Relaxed structures from a DFT study of Al at the Σ3 (112)[1-10] symmetric tilt grain boundary in fcc Cu

They can include metastable forms and reference structures, such as a clean host or a free molecule. Learned potentials proposed many of the starting structures, and made any amorphous part.

A periodic cell (AlCu231), relaxed in r2SCAN with the first 20 atoms held:
232
Lattice="5.0567 6.1932 0 -5.0567 6.1932 0 0 0 42.5377" pbc="T T T"
Cu 0 0.061 0.922
Cu -1.264 4.151 0.874
Cu 1.264 4.15 0.874
Cu -2.528 6.254 0.922
Cu 0 6.254 0.922
Cu 2.528 6.254 0.922
Cu -1.264 10.344 0.874
Cu 1.264 10.344 0.874
Cu -2.529 3.63 40.982
Cu 0 3.63 40.982
Cu 2.529 3.63 40.982
Cu 0 9.823 40.982
Cu -3.793 5.758 41.424
Cu -1.264 5.758 41.424
Cu 1.264 5.758 41.424
Cu 3.793 5.758 41.424
Cu -1.264 1.926 42.401
Cu 1.264 1.926 42.401
Cu -1.264 8.119 42.401
Cu 1.264 8.119 42.401
Cu 0.001 2.33 2.024
Cu -2.527 8.523 2.024
Cu 0.001 8.523 2.024
Cu 2.53 8.523 2.024
Cu -3.791 6.583 2.958
Cu -1.263 6.582 2.958
Cu 1.265 6.582 2.958
Cu 3.794 6.583 2.958
Cu -2.526 4.497 3.236
Cu 0.003 4.497 3.235
Cu 2.531 4.497 3.235
Cu 0.003 10.691 3.236
Cu -1.262 2.538 4.21
Cu 1.266 2.538 4.21
Cu -1.262 8.731 4.209
Cu 1.266 8.731 4.21
Cu 0.001 0.49 5.031
Cu -2.527 6.683 5.031
Cu 0.001 6.683 5.031
Cu 2.529 6.683 5.031
Cu -1.264 4.619 5.554
Cu 1.265 4.619 5.554
Cu -1.264 10.812 5.554
Cu 1.265 10.812 5.554
Cu 0 2.586 6.396
Cu -2.528 8.779 6.396
Cu 0 8.779 6.396
Cu 2.529 8.779 6.396
Cu -3.794 6.709 7.158
Cu -1.265 6.709 7.158
Cu 1.263 6.709 7.158
Cu 3.791 6.709 7.157
Cu -2.531 4.649 7.8
Cu -0.003 4.649 7.8
Cu 2.526 4.649 7.8
Cu -0.003 10.842 7.8
Cu -1.267 2.597 8.582
Cu 1.261 2.597 8.582
Cu -1.267 8.79 8.582
Cu 1.261 8.79 8.582
Cu -0.004 0.53 9.321
Cu -2.533 6.723 9.32
Cu -0.004 6.723 9.32
Cu 2.525 6.724 9.321
Cu -3.798 4.664 10.012
Cu -1.27 4.663 10.011
Cu 1.259 4.664 10.011
Cu 3.787 4.663 10.012
Cu -0.006 2.605 10.77
Cu -2.534 8.798 10.77
Cu -0.005 8.798 10.77
Cu 2.523 8.798 10.77
Cu -3.799 6.736 11.499
Cu -1.271 6.736 11.498
Cu 1.258 6.736 11.499
Cu 3.786 6.736 11.501
Cu -2.535 4.673 12.206
Cu -0.008 4.673 12.205
Cu 2.52 4.673 12.206
Cu -0.007 10.867 12.206
Cu -1.272 2.613 12.966
Cu 1.255 2.614 12.964
Cu -1.272 8.806 12.962
Cu 1.257 8.807 12.964
Cu -0.008 0.552 13.684
Cu -2.537 6.746 13.681
Cu -0.009 6.746 13.681
Cu 2.519 6.746 13.684
Cu -3.799 4.683 14.392
Cu -1.274 4.681 14.393
Cu 1.252 4.683 14.392
Cu 3.783 4.681 14.389
Cu -0.01 2.622 15.171
Cu -2.539 8.815 15.165
Cu -0.01 8.815 15.165
Cu 2.518 8.815 15.172
Cu -3.801 6.76 15.863
Cu -1.275 6.757 15.861
Cu 1.251 6.76 15.863
Cu 3.781 6.758 15.862
Cu -2.539 4.691 16.571
Cu -0.013 4.691 16.57
Cu 2.514 4.69 16.561
Cu -0.009 10.883 16.561
Cu -1.277 2.633 17.395
Cu 1.252 2.633 17.393
Cu -1.277 8.819 17.382
Cu 1.25 8.827 17.393
Cu -0.012 0.586 18.026
Cu -2.541 6.773 18.032
Cu -0.015 6.774 18.032
Cu 2.513 6.779 18.026
Cu -3.807 4.697 18.732
Cu -1.277 4.695 18.736
Cu 1.252 4.697 18.731
Cu 3.779 4.693 18.712
Cu -0.016 2.67 19.698
Cu -2.547 8.858 19.689
Cu -0.01 8.858 19.689
Cu 2.516 8.864 19.698
Cu -3.807 6.735 20.156
Cu -1.28 6.731 20.162
Cu 1.248 6.735 20.156
Cu 3.777 6.737 20.152
Cu -1.28 4.377 21.127
Cu 1.224 4.377 21.128
Al -1.28 10.557 21.126
Cu 1.272 10.57 21.129
Cu -1.278 2.154 22.12
Cu 1.254 2.15 22.118
Cu 1.246 8.343 22.119
Cu -0.011 0.053 22.214
Cu -2.546 6.232 22.21
Cu -0.014 6.232 22.21
Cu 2.508 6.246 22.214
Cu -1.279 8.318 22.172
Cu -2.539 3.961 23.3
Cu -0.019 3.961 23.3
Cu 2.505 3.957 23.305
Cu -0.007 10.151 23.305
Cu -3.805 5.894 24.25
Cu -1.279 5.898 24.247
Cu 1.246 5.894 24.25
Cu 3.777 5.896 24.251
Cu -0.013 1.79 24.491
Cu -2.545 7.981 24.512
Cu -0.012 7.981 24.513
Cu 2.514 7.983 24.492
Cu -1.278 3.742 25.488
Cu 1.246 3.742 25.491
Cu -1.278 9.933 25.491
Cu 1.254 9.935 25.492
Cu -2.54 5.789 26.319
Cu -0.016 5.789 26.319
Cu 2.514 5.785 26.317
Cu -0.012 11.979 26.317
Cu -1.276 1.66 26.824
Cu 1.251 1.659 26.829
Cu -1.276 7.854 26.835
Cu 1.254 7.852 26.829
Cu -2.539 3.692 27.678
Cu -0.014 3.692 27.678
Cu 2.515 3.692 27.678
Cu -0.011 9.885 27.678
Cu -3.803 5.764 28.441
Cu -1.275 5.764 28.443
Cu 1.253 5.764 28.441
Cu 3.782 5.764 28.438
Cu -0.01 1.632 29.079
Cu -2.538 7.825 29.081
Cu -0.009 7.825 29.081
Cu 2.52 7.825 29.079
Cu -1.274 3.685 29.865
Cu 1.254 3.686 29.864
Cu -1.274 9.879 29.864
Cu 1.255 9.879 29.864
Cu -2.537 5.754 30.603
Cu -0.008 5.754 30.603
Cu 2.52 5.754 30.602
Cu -0.009 11.948 30.601
Cu -1.271 1.622 31.293
Cu 1.257 1.623 31.294
Cu -1.271 7.816 31.294
Cu 1.257 7.816 31.294
Cu -2.535 3.682 32.052
Cu -0.007 3.682 32.052
Cu 2.521 3.683 32.051
Cu -0.007 9.876 32.051
Cu -3.799 5.746 32.781
Cu -1.27 5.746 32.782
Cu 1.258 5.746 32.781
Cu 3.786 5.746 32.781
Cu -0.005 1.617 33.489
Cu -2.534 7.811 33.489
Cu -0.005 7.811 33.489
Cu 2.523 7.81 33.489
Cu -1.269 3.678 34.246
Cu 1.259 3.678 34.246
Cu -1.269 9.872 34.246
Cu 1.259 9.872 34.246
Cu -2.532 5.741 34.964
Cu -0.004 5.741 34.964
Cu 2.524 5.741 34.964
Cu -0.004 11.934 34.964
Cu -1.267 1.613 35.675
Cu 1.261 1.614 35.675
Cu -1.267 7.807 35.676
Cu 1.261 7.807 35.675
Cu -2.531 3.675 36.451
Cu -0.003 3.675 36.451
Cu 2.526 3.675 36.451
Cu -0.003 9.868 36.451
Cu -3.794 5.733 37.142
Cu -1.266 5.733 37.142
Cu 1.262 5.733 37.142
Cu 3.791 5.733 37.142
Cu -0.001 1.611 37.85
Cu -2.529 7.804 37.851
Cu -0.001 7.804 37.85
Cu 2.527 7.804 37.85
Cu -1.265 3.67 38.678
Cu 1.264 3.67 38.678
Cu -1.265 9.863 38.678
Cu 1.264 9.863 38.678
Cu -2.529 5.721 39.306
Cu 0 5.721 39.305
Cu 2.528 5.722 39.305
Cu 0 11.915 39.305
Cu -1.263 1.607 40.012
Cu 1.265 1.607 40.012
Cu -1.263 7.8 40.012
Cu 1.265 7.8 40.012

A periodic cell (AlCu231), relaxed in r2SCAN with the first 20 atoms held:
232
Lattice="5.0567 6.1932 0 -5.0567 6.1932 0 0 0 42.5377" pbc="T T T"
Cu 0 0.061 0.922
Cu -1.264 4.151 0.874
Cu 1.264 4.15 0.874
Cu -2.528 6.254 0.922
Cu 0 6.254 0.922
Cu 2.528 6.254 0.922
Cu -1.264 10.344 0.874
Cu 1.264 10.344 0.874
Cu -2.529 3.63 40.982
Cu 0 3.63 40.982
Cu 2.529 3.63 40.982
Cu 0 9.823 40.982
Cu -3.793 5.758 41.424
Cu -1.264 5.758 41.424
Cu 1.264 5.758 41.424
Cu 3.793 5.758 41.424
Cu -1.264 1.926 42.401
Cu 1.264 1.926 42.401
Cu -1.264 8.119 42.401
Cu 1.264 8.119 42.401
Cu 0.002 2.33 2.024
Cu -2.527 8.523 2.024
Cu 0.001 8.524 2.024
Cu 2.53 8.524 2.024
Cu -3.791 6.584 2.959
Cu -1.262 6.584 2.959
Cu 1.266 6.584 2.959
Cu 3.794 6.584 2.959
Cu -2.525 4.499 3.234
Cu 0.003 4.499 3.235
Cu 2.531 4.499 3.234
Cu 0.003 10.692 3.234
Cu -1.262 2.54 4.209
Cu 1.267 2.54 4.209
Cu -1.262 8.733 4.209
Cu 1.267 8.733 4.209
Cu 0.002 0.493 5.031
Cu -2.527 6.686 5.032
Cu 0.002 6.686 5.032
Cu 2.53 6.686 5.031
Cu -1.263 4.622 5.553
Cu 1.266 4.622 5.553
Cu -1.263 10.815 5.553
Cu 1.265 10.815 5.553
Cu 0.001 2.589 6.396
Cu -2.527 8.782 6.397
Cu 0.001 8.782 6.396
Cu 2.529 8.783 6.396
Cu -3.793 6.713 7.158
Cu -1.265 6.713 7.158
Cu 1.264 6.713 7.158
Cu 3.792 6.713 7.158
Cu -2.531 4.653 7.799
Cu -0.002 4.654 7.799
Cu 2.527 4.653 7.8
Cu -0.002 10.847 7.8
Cu -1.266 2.601 8.582
Cu 1.262 2.601 8.582
Cu -1.266 8.794 8.583
Cu 1.263 8.794 8.582
Cu -0.004 0.535 9.321
Cu -2.532 6.728 9.32
Cu -0.003 6.728 9.32
Cu 2.526 6.728 9.321
Cu -3.797 4.668 10.011
Cu -1.269 4.668 10.01
Cu 1.26 4.668 10.011
Cu 3.788 4.669 10.012
Cu -0.005 2.61 10.771
Cu -2.533 8.803 10.77
Cu -0.004 8.803 10.77
Cu 2.525 8.803 10.771
Cu -3.798 6.741 11.499
Cu -1.27 6.741 11.497
Cu 1.259 6.741 11.499
Cu 3.787 6.741 11.503
Cu -2.534 4.679 12.204
Cu -0.007 4.679 12.204
Cu 2.521 4.679 12.207
Cu -0.006 10.873 12.207
Cu -1.271 2.619 12.968
Cu 1.256 2.619 12.965
Cu -1.271 8.813 12.961
Cu 1.259 8.812 12.965
Cu -0.007 0.559 13.686
Cu -2.535 6.752 13.68
Cu -0.008 6.752 13.68
Cu 2.52 6.752 13.686
Cu -3.799 4.69 14.391
Cu -1.273 4.688 14.39
Cu 1.253 4.69 14.39
Cu 3.784 4.689 14.392
Cu -0.008 2.63 15.174
Cu -2.538 8.821 15.163
Cu -0.008 8.822 15.163
Cu 2.519 8.823 15.174
Cu -3.8 6.768 15.865
Cu -1.274 6.765 15.857
Cu 1.252 6.767 15.864
Cu 3.783 6.77 15.863
Cu -2.534 4.698 16.567
Cu -0.016 4.698 16.567
Cu 2.511 4.694 16.567
Cu -0.005 10.889 16.567
Cu -1.276 2.639 17.401
Cu 1.254 2.636 17.398
Cu -1.276 8.817 17.384
Cu 1.252 8.83 17.398
Cu -0.006 0.593 18.037
Cu -2.537 6.776 18.034
Cu -0.016 6.776 18.033
Cu 2.511 6.785 18.036
Cu -3.776 4.693 18.737
Cu -1.275 4.693 18.741
Cu 1.226 4.693 18.737
Al 3.781 4.693 18.755
Cu -0.012 2.67 19.714
Cu -2.542 8.855 19.72
Cu -0.008 8.856 19.722
Cu 2.519 8.863 19.715
Cu -3.805 6.729 20.163
Cu -1.276 6.728 20.163
Cu 1.252 6.728 20.163
Cu 3.781 6.744 20.175
Cu -1.277 4.373 21.134
Cu 1.254 4.374 21.136
Cu 1.249 10.567 21.137
Cu -1.277 10.557 21.165
Cu -1.277 2.146 22.141
Cu 1.252 2.144 22.13
Cu 1.251 8.337 22.13
Cu -0.011 0.044 22.217
Cu -2.543 6.23 22.208
Cu -0.011 6.23 22.208
Cu 2.514 6.237 22.217
Cu -1.277 8.326 22.152
Cu -2.542 3.957 23.299
Cu -0.014 3.957 23.299
Cu 2.511 3.953 23.308
Cu -0.009 10.146 23.308
Cu -3.804 5.891 24.247
Cu -1.278 5.892 24.242
Cu 1.248 5.891 24.247
Cu 3.779 5.889 24.247
Cu -0.014 1.786 24.503
Cu -2.543 7.977 24.509
Cu -0.014 7.977 24.51
Cu 2.513 7.979 24.503
Cu -1.278 3.741 25.487
Cu 1.248 3.74 25.49
Cu -1.278 9.933 25.491
Cu 1.252 9.934 25.491
Cu -2.541 5.789 26.316
Cu -0.015 5.789 26.316
Cu 2.514 5.788 26.315
Cu -0.013 11.982 26.315
Cu -1.277 1.662 26.829
Cu 1.252 1.661 26.832
Cu -1.277 7.854 26.834
Cu 1.252 7.854 26.832
Cu -2.54 3.694 27.677
Cu -0.013 3.694 27.677
Cu 2.515 3.694 27.678
Cu -0.012 9.887 27.678
Cu -3.804 5.766 28.44
Cu -1.275 5.767 28.441
Cu 1.253 5.766 28.44
Cu 3.781 5.767 28.439
Cu -0.01 1.635 29.08
Cu -2.538 7.828 29.082
Cu -0.009 7.828 29.082
Cu 2.519 7.828 29.081
Cu -1.274 3.688 29.864
Cu 1.254 3.688 29.863
Cu -1.274 9.882 29.863
Cu 1.255 9.882 29.863
Cu -2.537 5.756 30.602
Cu -0.008 5.756 30.602
Cu 2.52 5.756 30.602
Cu -0.008 11.95 30.602
Cu -1.271 1.624 31.293
Cu 1.257 1.625 31.294
Cu -1.272 7.818 31.294
Cu 1.257 7.818 31.294
Cu -2.536 3.685 32.052
Cu -0.007 3.685 32.052
Cu 2.521 3.685 32.051
Cu -0.007 9.878 32.051
Cu -3.799 5.749 32.781
Cu -1.271 5.748 32.781
Cu 1.258 5.748 32.781
Cu 3.786 5.748 32.781
Cu -0.005 1.619 33.489
Cu -2.534 7.813 33.489
Cu -0.005 7.812 33.489
Cu 2.523 7.812 33.489
Cu -1.269 3.68 34.246
Cu 1.259 3.68 34.246
Cu -1.269 9.873 34.245
Cu 1.259 9.874 34.246
Cu -2.532 5.743 34.964
Cu -0.004 5.743 34.964
Cu 2.524 5.743 34.963
Cu -0.004 11.936 34.964
Cu -1.267 1.615 35.675
Cu 1.261 1.615 35.675
Cu -1.267 7.808 35.675
Cu 1.261 7.808 35.675
Cu -2.531 3.676 36.451
Cu -0.003 3.676 36.451
Cu 2.526 3.676 36.451
Cu -0.003 9.87 36.451
Cu -3.794 5.734 37.142
Cu -1.266 5.734 37.142
Cu 1.262 5.734 37.142
Cu 3.791 5.734 37.142
Cu -0.001 1.612 37.851
Cu -2.529 7.805 37.85
Cu -0.001 7.805 37.85
Cu 2.527 7.805 37.85
Cu -1.265 3.67 38.678
Cu 1.264 3.67 38.678
Cu -1.265 9.864 38.678
Cu 1.264 9.864 38.678
Cu -2.529 5.722 39.305
Cu 0 5.722 39.305
Cu 2.528 5.722 39.305
Cu 0 11.915 39.305
Cu -1.263 1.607 40.012
Cu 1.265 1.607 40.012
Cu -1.263 7.801 40.012
Cu 1.265 7.801 40.012

A periodic cell (AlCu231), relaxed in r2SCAN with the first 20 atoms held:
232
Lattice="5.0567 6.1932 0 -5.0567 6.1932 0 0 0 42.5377" pbc="T T T"
Cu 0 0.061 0.922
Cu -1.264 4.151 0.874
Cu 1.264 4.15 0.874
Cu -2.528 6.254 0.922
Cu 0 6.254 0.922
Cu 2.528 6.254 0.922
Cu -1.264 10.344 0.874
Cu 1.264 10.344 0.874
Cu -2.529 3.63 40.982
Cu 0 3.63 40.982
Cu 2.529 3.63 40.982
Cu 0 9.823 40.982
Cu -3.793 5.758 41.424
Cu -1.264 5.758 41.424
Cu 1.264 5.758 41.424
Cu 3.793 5.758 41.424
Cu -1.264 1.926 42.401
Cu 1.264 1.926 42.401
Cu -1.264 8.119 42.401
Cu 1.264 8.119 42.401
Cu 0.001 2.328 2.025
Cu -2.527 8.521 2.024
Cu 0.001 8.521 2.025
Cu 2.529 8.521 2.024
Cu -3.791 6.578 2.957
Cu -1.263 6.578 2.958
Cu 1.265 6.578 2.957
Cu 3.793 6.578 2.957
Cu -2.526 4.493 3.239
Cu 0.002 4.493 3.239
Cu 2.531 4.493 3.239
Cu 0.002 10.686 3.239
Cu -1.263 2.53 4.21
Cu 1.266 2.53 4.21
Cu -1.263 8.724 4.21
Cu 1.266 8.724 4.21
Cu 0 0.479 5.03
Cu -2.528 6.673 5.03
Cu 0 6.673 5.03
Cu 2.529 6.673 5.03
Cu -1.265 4.608 5.557
Cu 1.264 4.608 5.557
Cu -1.265 10.802 5.557
Cu 1.264 10.802 5.558
Cu -0.001 2.573 6.397
Cu -2.529 8.767 6.397
Cu -0.001 8.766 6.397
Cu 2.528 8.766 6.397
Cu -3.795 6.695 7.158
Cu -1.267 6.695 7.158
Cu 1.262 6.695 7.158
Cu 3.79 6.695 7.158
Cu -2.533 4.635 7.803
Cu -0.004 4.635 7.802
Cu 2.524 4.635 7.803
Cu -0.004 10.828 7.803
Cu -1.269 2.581 8.583
Cu 1.26 2.581 8.583
Cu -1.269 8.774 8.583
Cu 1.26 8.774 8.583
Cu -0.006 0.513 9.321
Cu -2.534 6.707 9.321
Cu -0.006 6.706 9.321
Cu 2.523 6.707 9.321
Cu -1.271 4.646 10.013
Cu 1.257 4.646 10.013
Cu 3.785 4.646 10.014
Cu 1.257 10.839 10.013
Cu -0.007 2.586 10.771
Cu -2.536 8.779 10.771
Cu -0.007 8.779 10.771
Cu 2.521 8.78 10.771
Cu -3.801 6.716 11.5
Cu -1.273 6.716 11.5
Cu 1.256 6.716 11.5
Cu 3.784 6.716 11.5
Cu -2.538 4.653 12.208
Cu -0.01 4.653 12.207
Cu 2.519 4.653 12.208
Cu -0.009 10.846 12.207
Cu -1.275 2.592 12.965
Cu 1.254 2.592 12.965
Cu -1.274 8.785 12.965
Cu 1.254 8.785 12.965
Cu -0.011 0.53 13.682
Cu -2.54 6.723 13.682
Cu -0.011 6.723 13.683
Cu 2.517 6.723 13.683
Cu -3.805 4.658 14.393
Cu -1.277 4.658 14.393
Cu 1.251 4.658 14.392
Cu 3.781 4.658 14.392
Cu -0.013 2.597 15.17
Cu -2.541 8.791 15.169
Cu -0.013 8.79 15.17
Cu 2.515 8.79 15.171
Cu -3.806 6.733 15.862
Cu -1.279 6.733 15.862
Cu 1.25 6.734 15.862
Cu 3.779 6.733 15.862
Cu -2.543 4.663 16.569
Cu -0.015 4.664 16.567
Cu 2.514 4.664 16.564
Cu -0.014 10.857 16.568
Cu -1.279 2.605 17.396
Cu 1.249 2.605 17.395
Cu -1.28 8.798 17.395
Cu 1.248 8.798 17.397
Cu -0.016 0.554 18.026
Cu -2.545 6.746 18.026
Cu -0.018 6.748 18.025
Cu 2.512 6.749 18.025
Cu -3.81 4.668 18.73
Cu -1.28 4.668 18.73
Cu 1.25 4.671 18.724
Cu 3.774 4.671 18.724
Cu -0.018 2.645 19.699
Cu -2.546 8.838 19.695
Cu -0.017 8.839 19.699
Cu 2.511 8.839 19.698
Cu -3.81 6.705 20.148
Cu -1.283 6.705 20.147
Cu 1.246 6.712 20.146
Cu 3.775 6.712 20.146
Cu -1.287 4.351 21.12
Cu 1.234 4.356 21.11
Cu 1.25 10.545 21.121
Cu -1.271 10.55 21.11
Cu -1.282 2.127 22.121
Cu 1.24 2.119 22.109
Cu -1.273 8.314 22.106
Cu 1.25 8.321 22.121
Cu -0.018 0.022 22.196
Cu -2.547 6.212 22.195
Cu -0.019 6.215 22.196
Cu 2.51 6.224 22.19
Cu -2.546 3.946 23.289
Cu -0.03 3.946 23.291
Al 2.511 3.934 23.291
Cu -0.004 10.139 23.291
Cu -3.809 5.886 24.236
Cu -1.283 5.886 24.236
Cu 1.242 5.899 24.242
Cu 3.779 5.9 24.242
Cu -0.012 1.786 24.505
Cu -2.544 7.961 24.536
Cu -0.019 7.98 24.508
Cu 2.513 7.986 24.503
Cu -1.283 3.749 25.488
Cu 1.242 3.746 25.502
Cu -1.275 9.94 25.502
Cu 1.251 9.942 25.489
Cu -2.544 5.803 26.314
Cu -0.021 5.801 26.314
Cu 2.513 5.802 26.315
Cu -0.01 11.994 26.313
Cu -1.276 1.673 26.829
Cu 1.25 1.671 26.847
Cu -1.276 7.864 26.847
Cu 1.25 7.865 26.83
Cu -2.542 3.705 27.677
Cu -0.017 3.706 27.683
Cu 2.515 3.704 27.686
Cu -0.009 9.899 27.683
Cu -3.803 5.776 28.443
Cu -1.278 5.776 28.443
Cu 1.251 5.776 28.438
Cu 3.782 5.775 28.437
Cu -0.012 1.643 29.084
Cu -2.538 7.836 29.091
Cu -0.009 7.836 29.084
Cu 2.518 7.837 29.08
Cu -1.276 3.696 29.867
Cu 1.252 3.697 29.867
Cu -1.273 9.89 29.867
Cu 1.256 9.89 29.867
Cu -2.538 5.763 30.606
Cu -0.009 5.764 30.603
Cu 2.519 5.764 30.6
Cu -0.01 11.957 30.603
Cu -1.273 1.631 31.296
Cu 1.255 1.632 31.297
Cu -1.271 7.825 31.297
Cu 1.257 7.825 31.295
Cu -2.536 3.691 32.055
Cu -0.009 3.691 32.054
Cu 2.52 3.691 32.053
Cu -0.007 9.884 32.054
Cu -3.8 5.754 32.783
Cu -1.271 5.754 32.783
Cu 1.258 5.754 32.781
Cu 3.785 5.755 32.781
Cu -0.006 1.625 33.492
Cu -2.534 7.818 33.491
Cu -0.006 7.818 33.491
Cu 2.522 7.818 33.491
Cu -1.27 3.685 34.248
Cu 1.258 3.685 34.247
Cu -1.27 9.878 34.247
Cu 1.258 9.878 34.248
Cu -2.533 5.747 34.965
Cu -0.004 5.747 34.964
Cu 2.524 5.747 34.964
Cu -0.005 11.94 34.964
Cu -1.268 1.618 35.677
Cu 1.261 1.619 35.677
Cu -1.268 7.812 35.677
Cu 1.261 7.812 35.677
Cu -2.532 3.679 36.453
Cu -0.003 3.679 36.453
Cu 2.525 3.679 36.452
Cu -0.003 9.872 36.453
Cu -3.795 5.736 37.143
Cu -1.267 5.737 37.143
Cu 1.262 5.737 37.143
Cu 3.79 5.737 37.143
Cu -0.002 1.614 37.851
Cu -2.53 7.807 37.852
Cu -0.001 7.807 37.851
Cu 2.527 7.807 37.851
Cu -1.265 3.672 38.679
Cu 1.263 3.672 38.679
Cu -1.265 9.865 38.679
Cu 1.263 9.865 38.679
Cu -2.529 5.723 39.306
Cu 0 5.723 39.306
Cu 2.528 5.723 39.306
Cu 0 11.917 39.306
Cu -1.263 1.608 40.012
Cu 1.265 1.608 40.012
Cu -1.263 7.801 40.012
Cu 1.265 7.801 40.012
